Relaxed crystal structures

Na2CO3 (P63/mmc), relaxed in r2SCAN+rVV10:
{"group": "P6_3/mmc", "cell": {"a": 5.204, "c": 6.045}, "sites": [["Na", "2a", 0, 0, 0], ["Na", "2c", "1/3", "2/3", 0.25], ["C", "2d", "1/3", "2/3", 0.75], ["O", "6h", 0.8093, 0.6186, 0.25]]}

Cs2CO3 (P21/c), relaxed in r2SCAN+rVV10:
{"group": "P2_1/c", "cell": {"a": 6.042, "b": 10.082, "c": 8.063, "beta": 97.84}, "sites": [["Cs", "4e", 0.2451, 0.2011, 0.4851], ["Cs", "4e", 0.2525, 0.5872, 0.3228], ["C", "4e", 0.2703, 0.5722, 0.7413], ["O", "4e", 0.1449, 0.6063, 0.8516], ["O", "4e", 0.2428, 0.0421, 0.1677], ["O", "4e", 0.4256, 0.6506, 0.7034]]}

Rb2CO3 (P21/c), relaxed in r2SCAN+rVV10:
{"group": "P2_1/c", "cell": {"a": 5.832, "b": 10.072, "c": 7.132, "beta": 99.56}, "sites": [["Rb", "4e", 0.2337, 0.2316, 0.4697], ["Rb", "4e", 0.2598, 0.5819, 0.2961], ["C", "4e", 0.2547, 0.5822, 0.7459], ["O", "4e", 0.0989, 0.6322, 0.8343], ["O", "4e", 0.2351, 0.0386, 0.1837], ["O", "4e", 0.4309, 0.6526, 0.7165]]}

K2CO3 (P21/c), relaxed in r2SCAN+rVV10:
{"group": "P2_1/c", "cell": {"a": 5.599, "b": 9.766, "c": 6.704, "beta": 100.3}, "sites": [["K", "4e", 0.2337, 0.2378, 0.4671], ["K", "4e", 0.26, 0.5823, 0.29], ["C", "4e", 0.2537, 0.5825, 0.7508], ["O", "4e", 0.0903, 0.6367, 0.8394], ["O", "4e", 0.2335, 0.0433, 0.1903], ["O", "4e", 0.4378, 0.6537, 0.7191]]}

K2ZrO3 (Pnma), relaxed in r2SCAN+rVV10:
{"group": "Pnma", "cell": {"a": 5.863, "b": 10.389, "c": 6.89}, "sites": [["K", "8d", 0.2331, 0.0854, 0.1122], ["Zr", "4c", 0.2757, 0.25, 0.6576], ["O", "4c", 0.3439, 0.25, 0.3874], ["O", "8d", 0.0129, 0.1206, 0.7281]]}

Rb2TiO3 (Cmcm), relaxed in r2SCAN+rVV10:
{"group": "Cmcm", "cell": {"a": 10.4, "b": 7.236, "c": 5.459}, "sites": [["Rb", "8g", 0.1616, 0.1493, 0.25], ["Ti", "4c", 0, 0.5816, 0.25], ["O", "4c", 0, 0.8256, 0.25], ["O", "8e", 0.3787, 0, 0]]}
